Tetragonal Tl2VI5Br from first principles

This crystal was built from Cs2VBr6 (Fm-3m; itself a constructed crystal) by replacing 83.3% of the Br by I in an ordered pattern, then replacing Cs by Tl.

The geometry is from r2SCAN (VASP, 500 eV cutoff) under symmetry constraints. Values from PBEsol (VASP) follow a separate relaxation.

Computing times, on virtual CPUs of a shared Intel Xeon server
Method | k-points | One run
r2SCAN (VASP) | 5×5×5 | not given
r2SCAN (GPAW) | 5×5×5 | 27 min on 8 CPUs
PBEsol (VASP) | 5×5×5 | not given
MGGAC (VASP) | 5×5×5 | not given
PBEsol+DMFT (w2dynamics) | 6×6×6 | not given
One run is the wall time to compute the 9-atom cell from scratch, at fixed geometry with those k-points, plus any analysis of its bands, orbitals and charges, which differs between methods. DMFT's k-points and times are for primitive cells, which can have fewer atoms, and one run covers its bands and all the iterations of its loop.

The cell's proportions changed by 34% as it relaxed. A machine-learned potential finds that this structure, once disturbed, distorts and gains at least 8 meV per atom. Spin-orbit coupling is left out of the properties listed below, though the crystal holds I and Tl. The formation energy's elemental references include the Br2 molecule and the I2 molecule. The spins were started parallel, and another order may lie lower.

data_Tl2VI5Br
_symmetry_space_group_name_H-M 'I4mm'
_symmetry_Int_Tables_number 107
_cell_length_a 8.408
_cell_length_b 8.408
_cell_length_c 9.351
_cell_angle_alpha 90
_cell_angle_beta 90
_cell_angle_gamma 90
loop_
_atom_site_label
_atom_site_fract_x
_atom_site_fract_y
_atom_site_fract_z
V1 0 0 0.9951
I1 0.2662 0.2662 0.498
Br1 0 0 0.7402
I2 0 0 0.2727
Tl1 0 0.5 0.25

V has 1 Br at 2.38 and 5 I at 2.60 to 2.78 Å.

Band gap (eV): r2SCAN gives 0.29, PBEsol gives 0.00
Formation energy (eV/atom): r2SCAN gives −0.824, PBEsol gives −0.698
Spin moment per atom (μB): r2SCAN gives 0.11, PBEsol gives 0.11
Volume per atom (Å³): r2SCAN gives 36.72, PBEsol gives 33.51

The r2SCAN gap is so narrow that the bands may be crossed or inverted. r2SCAN-L in the program VASP has no result, as it failed a test of convergence. The hybrid HSE06 in the program VASP has no result, as it relaxes the crystal to another structure. Dynamical mean-field theory (PBEsol+DMFT in w2dynamics; U = 5.8 eV and J = 0.64 eV on V d; a static U of 3 eV on Br p and 3 eV on I p) describes the paramagnet at 600 K. Such results depend on U and J, and some true Mott insulators stay metals. The paramagnet is a metal whose quasiparticles are damped, so its mass enhancement is rough. It has a mass enhancement of 2.9 and unscreened d moments of up to 1.3 μB.